Relaxed surfaces of SrZn2P2 (P-3m1)

Miller indices refer to the conventional cell with roughly a = 4.1 Å, c = 7.1 Å. A slab's termination, or an adsorbate's site, needn't be the most stable one. Unless it was free, the lattice is the bulk crystal's, which may come from another functional.

A (10-11) slab (10 P, 5 Sr and 10 Zn atoms), relaxed in r2SCAN:
25
Lattice="4.08 0 0 2.04 7.9327 0 0 0 29.9259" pbc="T T F"
Zn 2.039 1.85 8.266
P 4.079 0.677 8.404
Sr 4.08 6.387 8.553
P 2.041 4.117 8.796
Zn 4.08 3.101 9.681
Zn 4.079 0.266 10.827
P 4.079 7.063 11.574
Sr 2.04 4.799 11.809
P 4.081 2.493 12.014
Zn 2.041 1.36 12.741
Zn 4.079 6.626 14.004
P 2.039 5.503 14.775
Sr 4.08 3.211 14.963
P 2.041 0.92 15.151
Zn 2.041 7.729 15.922
Zn 2.039 5.063 17.184
P 4.079 3.929 17.912
Sr 2.04 1.624 18.117
P 2.041 7.292 18.352
Zn 4.081 6.157 19.099
Zn 4.08 3.322 20.245
P 2.039 2.305 21.13
Sr 4.08 0.036 21.373
P 4.081 5.745 21.522
Zn 2.041 4.573 21.66

A (0001) slab (4 P, 2 Sr and 4 Zn atoms), relaxed in r2SCAN:
10
Lattice="4.08 0 0 -2.04 3.5334 0 0 0 27.7697" pbc="T T F"
Zn 2.04 1.178 7.922
P 0 2.356 8.278
Sr 0 0 10.34
P 2.04 1.178 12.291
Zn 0 2.356 12.972
Zn 2.04 1.178 14.798
P 0 2.356 15.478
Sr 0 0 17.43
P 2.04 1.178 19.492
Zn 0 2.356 19.848
